Relaxed point defects in CdZn2Sn3N6 (P31m)

Each is one defect in a periodic cell, named by the atoms that it adds and removes. Nearby atoms may have rearranged, and its site needn't be the most stable one. Unless it was free, the lattice is the bulk crystal's, which may come from another functional.

Zn in place of one N atom (Cd6N35Sn18Zn13, charge +4, atomic moments summing to 0.6 μB), loosely relaxed in r2SCAN+rVV10:
72
Lattice="0 -9.7533 0 -8.4466 -4.8767 0 0 0 -11.0254" pbc="T T T"
N -6.631 -11.489 -9.77
N -3.613 -9.799 -9.781
N -6.635 -8.001 -9.758
N -1.027 -7.958 -9.794
N -3.844 -6.58 -9.81
N -0.823 -4.882 -9.8
N -3.874 -3.221 -9.805
N -1.003 -1.787 -9.784
Zn -5.446 -12.612 -8.584
Zn -2.826 -11.375 -8.633
Cd -5.616 -9.741 -8.585
Cd -0.467 -9.732 -8.601
Zn -2.838 -8.116 -8.643
Zn -5.419 -6.897 -8.582
Zn -0.027 -6.478 -8.621
Cd -2.78 -4.864 -8.558
Zn -0.014 -3.263 -8.616
Zn -6.51 -4.891 -7.711
N -8.433 -11.415 -6.687
N -2.823 -8.156 -6.7
N -8.417 -8.128 -6.682
N -5.637 -6.45 -6.69
N -5.642 -3.322 -6.697
N -2.818 -1.642 -6.696
N -8.327 -4.89 -6.55
N -5.616 -9.76 -6.487
N -2.803 -4.886 -6.462
Sn -7.539 -9.779 -5.68
Sn -1.849 -6.562 -5.673
Sn -1.828 -3.222 -5.663
Sn -4.657 -11.403 -5.588
Sn -1.885 -9.771 -5.624
Sn -4.657 -8.12 -5.577
Sn -7.503 -12.955 -5.537
Sn -7.502 -6.575 -5.54
Sn -4.648 -4.883 -5.483
N -6.571 -11.469 -4.27
N -3.628 -9.762 -4.27
N -0.975 -8.071 -4.293
N -3.794 -6.583 -4.254
N -0.757 -4.869 -4.267
N -0.971 -1.669 -4.302
N -6.557 -8.008 -4.237
N -6.468 -4.875 -4.25
N -3.827 -3.167 -4.244
Zn -8.429 -11.337 -3.159
Zn -2.797 -8.129 -3.155
Zn -2.797 -1.624 -3.152
Cd -5.613 -9.755 -3.06
Zn -8.397 -8.183 -3.148
Zn -5.633 -6.487 -3.088
Cd -2.705 -4.864 -3.085
Zn -5.628 -3.252 -3.094
Cd -8.425 -4.878 -2.995
N -2.834 -8.113 -1.213
N -0.03 -6.474 -1.224
N -0.02 -3.274 -1.213
N -2.823 -1.651 -1.21
N -5.688 -6.445 -1.113
N -5.679 -3.282 -1.127
N -5.658 -9.747 -0.955
N -2.802 -4.878 -0.997
N -8.414 -4.871 -0.846
Sn -7.561 -12.863 -0.163
Sn -4.676 -11.408 -0.169
Sn -1.973 -9.751 -0.198
Sn -4.687 -8.077 -0.184
Sn -4.657 -4.864 -0.158
Sn -7.577 -9.756 -0.142
Sn -7.569 -6.629 -0.141
Sn -1.868 -6.524 -0.15
Sn -1.859 -3.233 -0.146

Zn in place of one N atom (Cd6N35Sn18Zn13, charge -2, atomic moments summing to 0.8 μB), loosely relaxed in r2SCAN+rVV10:
72
Lattice="0 -9.7533 0 -8.4466 -4.8767 0 0 0 -11.0254" pbc="T T T"
Sn -7.468 -13.018 -11.023
N -3.604 -9.765 -9.768
N -0.994 -8.001 -9.782
N -3.759 -6.619 -9.758
N -6.395 -4.878 -9.828
N -3.765 -3.138 -9.76
N -0.998 -1.736 -9.796
N -6.613 -11.432 -9.699
N -6.627 -8.066 -9.702
N -0.827 -4.873 -9.737
Zn -5.395 -12.651 -8.596
Zn -2.79 -8.1 -8.624
Zn -5.383 -6.874 -8.593
Zn -0.011 -6.501 -8.602
Zn -0.007 -3.243 -8.601
Zn -2.809 -1.653 -8.625
Cd -5.556 -9.751 -8.537
Cd -2.79 -4.88 -8.504
Cd -0.541 -9.756 -8.22
Zn -6.618 -4.9 -7.796
N -2.975 -8.043 -6.687
N -0.084 -6.466 -6.669
N -5.614 -6.44 -6.71
N -5.622 -3.334 -6.714
N -0.069 -3.284 -6.668
N -2.963 -1.715 -6.686
N -5.683 -9.759 -6.455
N -2.832 -4.874 -6.398
Sn -1.964 -9.751 -5.781
Sn -7.622 -13.025 -5.65
Sn -4.749 -11.422 -5.552
Sn -7.594 -9.753 -5.595
Sn -4.754 -8.082 -5.564
Sn -1.911 -6.555 -5.553
Sn -7.625 -6.462 -5.646
Sn -1.896 -3.2 -5.556
Sn -4.713 -4.88 -5.463
N -6.597 -11.467 -4.29
N -3.668 -9.758 -4.286
N -6.609 -8.019 -4.288
N -3.817 -6.579 -4.224
N -0.798 -4.853 -4.189
N -3.822 -3.154 -4.221
N -1.026 -1.859 -4.06
N -1.078 -7.824 -4.003
N -6.282 -4.897 -3.994
Zn -5.666 -12.992 -3.052
Zn -2.805 -11.329 -3.119
Cd -0.023 -9.7 -3.137
Zn -2.835 -8.156 -3.108
Cd -5.675 -9.741 -3.046
Zn -8.442 -8.132 -3.047
Zn -5.652 -6.527 -3.046
Zn -0.01 -6.449 -3.038
Cd -2.794 -4.86 -3.027
N -2.794 -8.153 -1.163
N -2.79 -1.639 -1.174
N -5.623 -12.989 -1.111
N -8.371 -11.382 -1.093
N -8.379 -8.141 -1.099
N -5.618 -6.547 -1.11
N -8.414 -4.884 -0.979
N -5.611 -9.762 -0.938
N -2.801 -4.887 -0.919
Sn -4.626 -11.416 -0.155
Sn -1.867 -9.772 -0.126
Sn -4.622 -8.115 -0.142
Sn -1.815 -6.547 -0.117
Sn -4.716 -4.889 -0.093
Sn -1.814 -3.229 -0.103
Sn -7.507 -9.76 -0.038
Sn -7.467 -6.503 -0.01

Zn in place of one Sn atom (Cd6N36Sn17Zn13, charge -2), loosely relaxed in r2SCAN+rVV10:
72
Lattice="0 -9.7533 0 -8.4466 -4.8767 0 0 0 -11.0254" pbc="T T T"
N -0.965 -8.043 -9.754
N -6.482 -4.874 -9.763
N -0.949 -1.703 -9.761
N -6.628 -11.455 -9.73
N -3.618 -9.754 -9.747
N -6.637 -8.033 -9.722
N -0.818 -4.877 -9.704
N -3.717 -6.76 -9.637
N -3.734 -2.983 -9.626
Zn -5.57 -6.427 -8.689
Zn -5.571 -3.319 -8.684
Zn -2.791 -11.318 -8.574
Cd -5.605 -9.741 -8.571
Zn -2.785 -8.181 -8.574
Zn -0.003 -6.497 -8.618
Cd -2.985 -4.87 -8.65
Zn 0 -3.256 -8.616
Cd -8.382 -4.871 -8.54
N -5.627 -6.506 -6.691
N 0.001 -6.507 -6.662
N -5.626 -3.262 -6.687
N -0.001 -3.26 -6.66
N -2.795 -11.366 -6.624
N -2.795 -8.155 -6.624
N -5.62 -9.757 -6.455
N -2.813 -4.88 -6.499
N -0.001 -0.003 -6.426
Sn -7.476 -12.966 -5.618
Sn -4.671 -11.423 -5.615
Sn -7.539 -9.759 -5.599
Sn -1.902 -9.76 -5.56
Sn -4.669 -8.09 -5.616
Sn -7.48 -6.548 -5.619
Sn -1.857 -6.527 -5.61
Sn -4.718 -4.884 -5.618
Sn -1.856 -3.233 -5.607
N -6.62 -11.447 -4.259
N -6.632 -8.05 -4.25
N -3.794 -6.58 -4.251
N -3.637 -9.755 -4.209
N -0.987 -8.02 -4.219
N -6.427 -4.881 -4.237
N -0.834 -4.881 -4.236
N -3.801 -3.161 -4.243
N -0.972 -1.722 -4.225
Zn -5.623 -12.98 -3.099
Zn -2.807 -8.116 -3.088
Zn -5.626 -6.509 -3.098
Zn -0.009 -6.497 -3.067
Zn -0.002 -3.243 -3.068
Zn -2.81 -1.628 -3.087
Cd -5.614 -9.737 -2.995
Cd -8.404 -4.861 -3.034
Cd -2.8 -4.863 -2.967
N -5.677 -12.953 -1.181
N -2.824 -8.141 -1.155
N -5.676 -6.572 -1.181
N -2.824 -1.634 -1.153
N -0.037 -6.508 -1.127
N -0.036 -3.268 -1.128
N -5.622 -9.757 -0.897
N -2.883 -4.88 -0.865
N -0.011 -0.007 -0.947
Zn -4.846 -4.885 -0.484
Sn -7.473 -12.99 -0.072
Sn -4.678 -11.46 -0.077
Sn -7.557 -9.763 -0.077
Sn -1.919 -9.763 -0.086
Sn -4.672 -8.057 -0.071
Sn -7.477 -6.531 -0.077
Sn -1.916 -6.535 -0.051
Sn -1.909 -3.23 -0.045

Zn in place of one Sn atom (Cd6N36Sn17Zn13, charge -1, atomic moments summing to 0.8 μB), loosely relaxed in r2SCAN+rVV10:
72
Lattice="0 -9.7533 0 -8.4466 -4.8767 0 0 0 -11.0254" pbc="T T T"
N -0.963 -8.04 -9.751
N -6.622 -11.45 -9.744
N -3.565 -9.756 -9.668
N -6.634 -8.025 -9.734
N -6.454 -4.864 -9.748
N -0.831 -4.873 -9.701
N -0.96 -1.709 -9.75
N -3.727 -6.799 -9.626
N -3.749 -2.938 -9.626
Zn -5.589 -6.435 -8.672
Cd -2.973 -4.868 -8.65
Zn -5.6 -3.297 -8.662
Zn -2.744 -11.305 -8.551
Cd -5.618 -9.737 -8.57
Zn -8.444 -8.134 -8.611
Zn -0.004 -6.489 -8.613
Zn -2.743 -8.173 -8.548
Cd -8.368 -4.876 -8.538
N -8.446 -11.384 -6.664
N -8.444 -8.139 -6.661
N -5.623 -6.508 -6.686
N -5.622 -3.257 -6.682
N -2.788 -8.156 -6.616
N -2.791 -1.618 -6.62
N -5.616 -9.756 -6.459
N -2.814 -4.882 -6.508
N 0 -0.003 -6.427
Sn -7.475 -12.965 -5.619
Sn -4.668 -11.419 -5.613
Sn -7.535 -9.76 -5.6
Sn -4.665 -8.092 -5.616
Sn -7.477 -6.549 -5.621
Sn -1.853 -6.526 -5.603
Sn -4.717 -4.883 -5.618
Sn -1.851 -3.238 -5.603
Sn -1.895 -9.762 -5.548
N -6.622 -11.445 -4.256
N -3.637 -9.76 -4.208
N -6.634 -8.05 -4.249
N -0.989 -8.024 -4.212
N -3.79 -6.581 -4.247
N -6.429 -4.881 -4.242
N -0.843 -4.882 -4.239
N -3.798 -3.166 -4.241
N -0.977 -1.719 -4.221
Zn -5.629 -12.982 -3.117
Zn -2.809 -8.118 -3.089
Zn -5.628 -6.51 -3.115
Zn -0.005 -6.502 -3.081
Zn 0.001 -3.241 -3.084
Zn -2.811 -1.629 -3.089
Cd -5.615 -9.736 -3.005
Cd -8.397 -4.862 -3.037
Cd -2.801 -4.864 -2.958
N -5.7 -12.967 -1.197
N -5.691 -6.556 -1.195
N -2.837 -11.389 -1.144
N -2.838 -8.147 -1.145
N -0.033 -6.513 -1.135
N -0.03 -3.267 -1.138
N -5.622 -9.754 -0.894
N -0.014 -0.014 -0.945
N -2.894 -4.882 -0.838
Zn -4.857 -4.882 -0.507
Sn -7.485 -12.997 -0.073
Sn -4.715 -11.481 -0.127
Sn -7.569 -9.768 -0.082
Sn -1.916 -9.767 -0.095
Sn -4.705 -8.035 -0.111
Sn -7.483 -6.533 -0.085
Sn -1.901 -6.546 -0.065
Sn -1.89 -3.229 -0.064

Sn in place of one N atom (Cd6N35Sn19Zn12, charge +1), loosely relaxed in r2SCAN+rVV10:
72
Lattice="0 -9.7533 0 -8.4466 -4.8767 0 0 0 -11.0254" pbc="T T T"
N -3.642 -9.762 -9.795
N -0.977 -7.99 -9.801
N -0.958 -1.727 -9.82
N -6.571 -11.455 -9.707
N -6.576 -7.858 -9.705
N -3.664 -6.779 -9.706
N -0.8 -4.848 -9.75
N -3.747 -2.977 -9.668
Sn -6.344 -4.838 -9.149
Zn -2.819 -11.286 -8.582
Cd -5.685 -9.67 -8.561
Zn -2.797 -8.212 -8.585
Zn -8.444 -8.108 -8.637
Zn -0.033 -6.502 -8.632
Cd -2.964 -4.872 -8.626
Zn -5.292 -12.411 -8.397
Cd -0.476 -9.743 -8.442
Zn -5.22 -6.922 -8.417
N -8.422 -11.392 -6.693
N -8.417 -8.137 -6.695
N -5.572 -12.959 -6.593
N -2.793 -11.356 -6.641
N -2.783 -8.18 -6.64
N -5.547 -6.579 -6.565
N -5.595 -9.761 -6.451
N -2.793 -4.886 -6.51
N -8.44 -4.892 -6.387
Sn -1.831 -3.229 -5.656
Sn -7.463 -12.964 -5.632
Sn -7.522 -9.765 -5.63
Sn -7.451 -6.565 -5.64
Sn -1.835 -6.542 -5.648
Sn -4.673 -4.883 -5.591
Sn -4.633 -11.382 -5.52
Sn -1.887 -9.769 -5.519
Sn -4.62 -8.146 -5.524
N -6.409 -4.88 -4.269
N -0.813 -4.891 -4.286
N -6.635 -11.446 -4.244
N -3.653 -9.769 -4.198
N -6.651 -8.05 -4.228
N -0.992 -8.016 -4.232
N -3.755 -6.579 -4.227
N -3.781 -3.185 -4.233
N -0.994 -1.742 -4.237
Zn -5.626 -12.984 -3.167
Zn -5.617 -6.519 -3.177
Zn -8.446 -11.379 -3.127
Zn -2.765 -8.071 -3.105
Cd -8.38 -4.867 -3.114
Zn -0.002 -3.265 -3.139
Zn -2.77 -1.689 -3.102
Cd -5.657 -9.741 -3.003
Cd -2.73 -4.867 -3.036
N -5.715 -12.94 -1.238
N -2.865 -8.144 -1.189
N -5.708 -6.587 -1.247
N -0.083 -6.527 -1.176
N -0.089 -3.319 -1.188
N -2.871 -1.679 -1.179
N -0.07 -9.792 -1.031
N -5.707 -9.748 -0.9
N -2.865 -4.895 -0.915
Sn -4.835 -4.889 -0.369
Sn -7.638 -9.808 -0.152
Sn -1.981 -9.787 -0.194
Sn -7.604 -6.609 -0.222
Sn -7.606 -12.99 -0.149
Sn -4.714 -11.417 -0.117
Sn -4.694 -8.099 -0.107
Sn -1.936 -6.578 -0.068
Sn -1.92 -3.23 -0.05

Sn in place of one N atom (Cd6N35Sn19Zn12, charge +3), loosely relaxed in r2SCAN+rVV10:
72
Lattice="0 -9.7533 0 -8.4466 -4.8767 0 0 0 -11.0254" pbc="T T T"
N -6.603 -11.465 -9.762
N -3.587 -9.762 -9.829
N -0.908 -7.967 -9.815
N -3.715 -6.728 -9.752
N -0.821 -4.865 -9.777
N -0.933 -1.753 -9.817
N -6.63 -8.017 -9.731
N -3.756 -3.057 -9.744
Zn -5.307 -12.431 -8.561
Zn -2.841 -11.379 -8.624
Cd -5.603 -9.74 -8.606
Zn -2.844 -8.146 -8.623
Zn -5.283 -7.062 -8.582
Zn -0.003 -6.493 -8.627
Cd -2.834 -4.884 -8.615
Zn 0.001 -3.25 -8.625
Cd -0.749 -9.735 -8.493
Sn -6.559 -4.885 -8.04
N -8.439 -11.399 -6.685
N -2.821 -11.37 -6.671
N -2.812 -8.166 -6.676
N -8.436 -8.114 -6.682
N -5.65 -6.438 -6.729
N -5.656 -3.33 -6.725
N -5.616 -9.757 -6.498
N -8.412 -4.879 -6.472
N -2.818 -4.882 -6.506
Sn -7.547 -9.758 -5.672
Sn -1.858 -6.538 -5.668
Sn -1.851 -3.23 -5.659
Sn -4.666 -11.386 -5.57
Sn -1.909 -9.769 -5.556
Sn -4.662 -8.128 -5.571
Sn -7.528 -12.943 -5.53
Sn -7.525 -6.565 -5.532
Sn -4.643 -4.88 -5.495
N -6.567 -11.462 -4.298
N -6.573 -8.034 -4.284
N -0.965 -8.022 -4.258
N -3.784 -6.575 -4.283
N -6.455 -4.888 -4.285
N -0.809 -4.863 -4.261
N -3.807 -3.177 -4.275
N -0.968 -1.699 -4.264
N -3.648 -9.754 -4.237
Zn -5.621 -12.976 -3.122
Zn -2.792 -8.109 -3.144
Zn -5.62 -6.516 -3.123
Zn -0.036 -6.452 -3.121
Zn -0.016 -3.289 -3.118
Zn -2.795 -1.64 -3.143
Cd -5.668 -9.746 -3.044
Cd -8.406 -4.863 -3.016
Cd -2.761 -4.867 -2.992
N -5.668 -12.967 -1.202
N -2.771 -8.132 -1.222
N -5.653 -6.567 -1.204
N -0.031 -6.469 -1.189
N -0.025 -3.286 -1.185
N -2.787 -1.666 -1.221
N -5.648 -9.758 -0.95
N -8.385 -4.885 -0.908
N -2.925 -4.887 -0.889
Sn -7.527 -12.892 -0.16
Sn -4.641 -11.417 -0.208
Sn -1.911 -9.781 -0.222
Sn -4.619 -8.111 -0.214
Sn -7.51 -6.62 -0.157
Sn -7.564 -9.756 -0.12
Sn -1.879 -6.527 -0.108
Sn -4.881 -4.886 -0.088
Sn -1.872 -3.252 -0.105

Sn in place of one N atom (Cd6N35Sn19Zn12, charge +5), loosely relaxed in r2SCAN+rVV10:
72
Lattice="0 -9.7533 0 -8.4466 -4.8767 0 0 0 -11.0254" pbc="T T T"
N -6.593 -11.467 -9.777
N -3.563 -9.784 -9.764
N -6.6 -8.017 -9.758
N -0.971 -7.907 -9.78
N -3.83 -6.564 -9.828
N -0.81 -4.87 -9.802
N -3.853 -3.217 -9.805
N -0.968 -1.816 -9.778
Zn -2.869 -8.062 -8.652
Zn -5.339 -12.449 -8.551
Cd -5.614 -9.745 -8.583
Zn -5.307 -7.058 -8.551
Zn -0.027 -6.468 -8.617
Cd -2.752 -4.874 -8.562
Zn -0.011 -3.276 -8.616
Zn -2.869 -1.692 -8.64
Cd -0.844 -9.736 -8.54
Sn -6.59 -4.893 -7.959
N -8.422 -11.412 -6.683
N -8.405 -8.114 -6.681
N -2.825 -8.148 -6.703
N -5.651 -6.422 -6.721
N -5.661 -3.345 -6.723
N -2.822 -1.635 -6.691
N -8.304 -4.885 -6.601
N -5.609 -9.758 -6.482
N -2.806 -4.879 -6.465
Sn -7.536 -9.769 -5.686
Sn -1.842 -6.552 -5.676
Sn -1.82 -3.218 -5.677
Sn -4.656 -11.389 -5.557
Sn -1.899 -9.763 -5.587
Sn -4.654 -8.127 -5.551
Sn -7.511 -12.95 -5.513
Sn -7.508 -6.566 -5.512
Sn -4.643 -4.878 -5.467
N -6.557 -11.482 -4.261
N -3.637 -9.759 -4.255
N -0.977 -8.088 -4.308
N -3.804 -6.576 -4.257
N -6.49 -4.884 -4.276
N -0.749 -4.872 -4.268
N -0.974 -1.658 -4.309
N -6.548 -8.005 -4.242
N -3.847 -3.172 -4.241
Zn -2.792 -8.115 -3.152
Zn -2.795 -1.632 -3.153
Zn -5.63 -13.003 -3.075
Zn -8.412 -11.316 -3.145
Cd -5.627 -9.748 -3.052
Zn -8.398 -8.187 -3.138
Zn -5.631 -6.484 -3.075
Cd -2.691 -4.855 -3.083
Cd -8.417 -4.869 -2.974
N -2.831 -8.113 -1.216
N -0.015 -6.48 -1.217
N -0.006 -3.28 -1.208
N -2.827 -1.677 -1.218
N -5.697 -6.444 -1.104
N -5.699 -3.31 -1.107
N -5.642 -9.755 -0.956
N -2.786 -4.883 -0.998
N -8.424 -4.879 -0.831
Sn -4.686 -11.432 -0.192
Sn -1.989 -9.772 -0.242
Sn -4.689 -8.077 -0.198
Sn -1.857 -6.531 -0.15
Sn -4.639 -4.876 -0.17
Sn -7.579 -12.873 -0.127
Sn -7.562 -9.76 -0.139
Sn -7.576 -6.634 -0.121
Sn -1.845 -3.243 -0.139

Sn in place of one N atom (Cd6N35Sn19Zn12, charge -1), loosely relaxed in r2SCAN+rVV10:
72
Lattice="0 -9.7533 0 -8.4466 -4.8767 0 0 0 -11.0254" pbc="T T T"
N -6.645 -11.343 -9.793
N -3.622 -9.741 -9.805
N -6.615 -8.204 -9.768
N -1.009 -7.977 -9.772
N -1.012 -1.755 -9.779
N -3.739 -6.769 -9.703
N -0.906 -4.869 -9.743
N -3.754 -2.947 -9.697
Sn -6.465 -4.906 -9.245
Zn -2.824 -11.32 -8.597
Zn -2.828 -8.17 -8.598
Zn -0.028 -6.484 -8.644
Cd -3.055 -4.861 -8.639
Zn -0.009 -3.259 -8.649
Zn -5.425 -12.569 -8.493
Cd -5.595 -9.779 -8.519
Zn -5.409 -6.978 -8.487
Cd -0.527 -9.739 -8.427
N -8.411 -11.375 -6.694
N -8.409 -8.138 -6.696
N -5.543 -12.93 -6.581
N -2.76 -8.175 -6.644
N -5.541 -6.598 -6.583
N -2.761 -1.594 -6.642
N -2.792 -4.877 -6.516
N -5.577 -9.76 -6.413
N -8.418 -4.878 -6.379
Sn -7.438 -12.947 -5.646
Sn -7.513 -9.755 -5.612
Sn -7.44 -6.563 -5.642
Sn -1.824 -6.529 -5.647
Sn -4.678 -4.885 -5.623
Sn -1.817 -3.229 -5.645
Sn -4.596 -11.385 -5.539
Sn -1.86 -9.761 -5.508
Sn -4.594 -8.135 -5.536
N -6.381 -4.887 -4.268
N -0.82 -4.875 -4.284
N -6.656 -11.448 -4.234
N -3.618 -9.755 -4.203
N -6.665 -8.051 -4.226
N -0.981 -8.006 -4.231
N -3.735 -6.572 -4.241
N -3.749 -3.162 -4.225
N -0.961 -1.731 -4.236
Zn -5.603 -12.974 -3.172
Zn -5.604 -6.527 -3.173
Zn -8.434 -11.376 -3.091
Zn -8.429 -8.117 -3.084
Zn -2.745 -8.063 -3.091
Cd -8.344 -4.855 -3.09
Zn -2.746 -1.675 -3.094
Cd -5.636 -9.741 -3.043
Cd -2.733 -4.865 -3.025
N -5.703 -12.94 -1.257
N -5.686 -6.599 -1.262
N -2.849 -8.115 -1.18
N -2.845 -1.665 -1.181
N -0.07 -6.48 -1.148
N -0.059 -3.282 -1.138
N -5.652 -9.765 -0.977
N -0.068 -9.754 -1.022
N -2.886 -4.879 -0.918
Sn -4.859 -4.892 -0.34
Sn -1.964 -9.764 -0.189
Sn -7.575 -12.945 -0.097
Sn -4.706 -11.413 -0.136
Sn -7.558 -9.761 -0.066
Sn -4.699 -8.12 -0.119
Sn -7.565 -6.561 -0.107
Sn -1.923 -6.538 -0.044
Sn -1.914 -3.228 -0.035

Sn in place of one N atom (Cd6N35Sn19Zn12, charge +2, atomic moments summing to 0.7 μB), loosely relaxed in r2SCAN+rVV10:
72
Lattice="0 -9.7533 0 -8.4466 -4.8767 0 0 0 -11.0254" pbc="T T T"
N -3.64 -9.764 -9.785
N -0.943 -7.997 -9.817
N -0.788 -4.849 -9.76
N -0.957 -1.726 -9.822
N -6.575 -11.512 -9.731
N -6.564 -7.861 -9.694
N -3.674 -6.758 -9.707
N -3.758 -3.017 -9.687
Sn -6.364 -4.885 -9.035
Zn -2.833 -11.31 -8.582
Cd -5.703 -9.705 -8.577
Zn -2.803 -8.213 -8.585
Zn -8.442 -8.105 -8.631
Zn -0.032 -6.502 -8.629
Cd -2.901 -4.873 -8.612
Zn -5.287 -12.419 -8.411
Cd -0.535 -9.745 -8.425
Zn -5.18 -7.007 -8.403
N -8.428 -11.391 -6.696
N -8.419 -8.129 -6.695
N -2.797 -11.359 -6.642
N -2.789 -8.176 -6.642
N -5.558 -6.554 -6.592
N -5.58 -3.225 -6.615
N -5.6 -9.76 -6.469
N -2.796 -4.881 -6.503
N -0.006 -0.009 -6.387
Sn -1.829 -3.226 -5.651
Sn -7.47 -12.964 -5.632
Sn -7.528 -9.762 -5.639
Sn -7.46 -6.554 -5.634
Sn -1.838 -6.54 -5.647
Sn -4.67 -4.88 -5.576
Sn -4.639 -11.383 -5.53
Sn -1.895 -9.768 -5.509
Sn -4.63 -8.142 -5.524
N -6.63 -11.45 -4.257
N -6.421 -4.882 -4.272
N -0.816 -4.88 -4.286
N -3.665 -9.764 -4.202
N -6.638 -8.045 -4.243
N -0.997 -8.021 -4.229
N -3.765 -6.576 -4.231
N -3.796 -3.181 -4.231
N -0.996 -1.729 -4.23
Zn -5.63 -12.988 -3.164
Zn -8.446 -8.134 -3.155
Zn -5.616 -6.512 -3.171
Zn -0.003 -6.493 -3.156
Zn -2.772 -8.069 -3.104
Cd -8.383 -4.865 -3.087
Zn -2.779 -1.686 -3.105
Cd -5.661 -9.743 -3.008
Cd -2.733 -4.865 -3.032
N -5.713 -12.947 -1.227
N -2.852 -8.146 -1.182
N -5.696 -6.576 -1.236
N -0.093 -6.498 -1.205
N -0.088 -3.304 -1.202
N -2.857 -1.665 -1.177
N -0.012 -0.019 -0.978
N -5.706 -9.748 -0.898
N -2.881 -4.891 -0.911
Sn -4.843 -4.883 -0.315
Sn -7.593 -12.921 -0.182
Sn -7.643 -9.789 -0.176
Sn -1.96 -9.783 -0.182
Sn -7.582 -6.627 -0.22
Sn -4.702 -11.414 -0.129
Sn -4.688 -8.097 -0.12
Sn -1.932 -6.568 -0.083
Sn -1.917 -3.23 -0.069

Sn in place of one N atom (Cd6N35Sn19Zn12, charge +4, atomic moments summing to 0.7 μB), loosely relaxed in r2SCAN+rVV10:
72
Lattice="0 -9.7533 0 -8.4466 -4.8767 0 0 0 -11.0254" pbc="T T T"
N -6.599 -11.461 -9.77
N -3.575 -9.77 -9.794
N -0.948 -7.93 -9.795
N -3.807 -6.622 -9.797
N -0.816 -4.865 -9.79
N -3.836 -3.164 -9.788
N -0.971 -1.782 -9.796
N -6.624 -8.019 -9.743
Zn -5.34 -12.446 -8.553
Cd -5.609 -9.744 -8.591
Zn -2.879 -8.081 -8.644
Zn -5.321 -7.056 -8.559
Zn -0.018 -6.475 -8.622
Cd -2.776 -4.878 -8.583
Zn -0.002 -3.26 -8.621
Zn -2.868 -1.679 -8.64
Cd -0.833 -9.727 -8.512
Sn -6.597 -4.888 -7.959
N -8.425 -11.406 -6.684
N -2.816 -11.378 -6.687
N -2.81 -8.16 -6.695
N -8.42 -8.113 -6.681
N -5.646 -6.44 -6.71
N -5.653 -3.329 -6.711
N -8.331 -4.883 -6.556
N -5.612 -9.757 -6.484
N -2.807 -4.883 -6.481
Sn -7.542 -9.763 -5.68
Sn -1.844 -6.549 -5.674
Sn -1.834 -3.221 -5.669
Sn -4.654 -11.385 -5.565
Sn -1.895 -9.766 -5.572
Sn -4.65 -8.131 -5.56
Sn -7.513 -12.945 -5.516
Sn -7.513 -6.57 -5.516
Sn -4.641 -4.881 -5.482
N -6.562 -11.471 -4.274
N -0.967 -8.065 -4.293
N -6.564 -8.024 -4.259
N -3.786 -6.578 -4.272
N -6.471 -4.886 -4.283
N -0.77 -4.87 -4.259
N -3.816 -3.173 -4.263
N -0.969 -1.667 -4.297
N -3.635 -9.755 -4.247
Zn -5.623 -12.993 -3.108
Zn -8.432 -11.323 -3.126
Cd -5.639 -9.748 -3.051
Zn -8.415 -8.182 -3.121
Zn -2.79 -8.113 -3.146
Zn -5.623 -6.501 -3.108
Zn -2.796 -1.635 -3.148
Cd -8.408 -4.868 -2.994
Cd -2.719 -4.863 -3.042
N -5.679 -13.013 -1.169
N -2.803 -8.122 -1.216
N -5.671 -6.507 -1.167
N -0.013 -6.482 -1.196
N -0.009 -3.275 -1.189
N -2.814 -1.673 -1.219
N -5.645 -9.752 -0.956
N -8.415 -4.882 -0.876
N -2.855 -4.887 -0.948
Sn -4.673 -11.424 -0.203
Sn -1.954 -9.779 -0.231
Sn -4.658 -8.091 -0.207
Sn -7.542 -12.899 -0.135
Sn -7.558 -9.758 -0.125
Sn -7.532 -6.61 -0.132
Sn -1.864 -6.529 -0.136
Sn -4.758 -4.882 -0.13
Sn -1.856 -3.248 -0.128

Sn in place of one Cd atom (Cd5N36Sn19Zn12, charge +2), loosely relaxed in r2SCAN+rVV10:
72
Lattice="0 -9.7533 0 -8.4466 -4.8767 0 0 0 -11.0254" pbc="T T T"
N -6.617 -11.471 -9.77
N -3.624 -9.755 -9.755
N -6.624 -8.024 -9.759
N -3.791 -6.575 -9.768
N -0.839 -4.878 -9.776
N -3.787 -3.166 -9.773
N -0.93 -8.12 -9.6
N -6.551 -4.863 -9.597
N -0.909 -1.609 -9.616
Sn -8.433 -14.618 -8.633
Zn -5.612 -12.958 -8.594
Zn -2.858 -11.365 -8.596
Zn -8.409 -11.34 -8.595
Zn -8.409 -8.155 -8.595
Zn -2.843 -8.133 -8.596
Zn -5.61 -6.534 -8.597
Cd -5.619 -9.739 -8.533
Cd -2.804 -4.868 -8.519
N -8.445 -11.382 -6.661
N -2.826 -11.383 -6.663
N -2.827 -8.138 -6.663
N -5.636 -6.514 -6.664
N -5.634 -3.252 -6.661
N 0 -3.264 -6.662
N -0.001 -0.004 -6.617
N -5.632 -9.758 -6.431
N -2.817 -4.879 -6.428
Sn -7.485 -12.968 -5.602
Sn -4.677 -11.421 -5.596
Sn -7.55 -9.76 -5.597
Sn -1.921 -9.76 -5.61
Sn -4.676 -8.093 -5.595
Sn -7.49 -6.547 -5.607
Sn -1.859 -6.547 -5.616
Sn -4.74 -4.884 -5.616
Sn -1.855 -3.212 -5.613
N -0.969 -8.073 -4.293
N -6.496 -4.88 -4.288
N -0.957 -1.672 -4.296
N -6.621 -11.475 -4.217
N -3.615 -9.755 -4.211
N -6.631 -8.017 -4.212
N -3.806 -6.6 -4.231
N -0.801 -4.881 -4.217
N -3.816 -3.141 -4.22
Zn -5.625 -12.997 -3.104
Zn -8.437 -11.373 -3.105
Zn -2.816 -11.371 -3.106
Cd -5.616 -9.738 -3.05
Zn -8.436 -8.129 -3.105
Zn -2.813 -8.128 -3.105
Zn -5.63 -6.5 -3.104
Cd -2.804 -4.866 -3.068
Cd -8.439 -14.623 -3.02
N -2.808 -8.125 -1.139
N -5.639 -6.492 -1.138
N -0.032 -6.519 -1.141
N -5.629 -3.285 -1.14
N -0.034 -3.256 -1.141
N -2.803 -1.65 -1.142
N -2.828 -4.89 -0.972
N -5.635 -9.76 -0.943
N -0.002 -0.003 -0.903
Sn -7.477 -12.948 -0.133
Sn -4.679 -11.417 -0.101
Sn -7.548 -9.763 -0.104
Sn -1.945 -9.765 -0.135
Sn -4.68 -8.101 -0.095
Sn -7.492 -6.572 -0.133
Sn -1.882 -6.519 -0.104
Sn -4.71 -4.89 -0.103
Sn -1.886 -3.258 -0.106
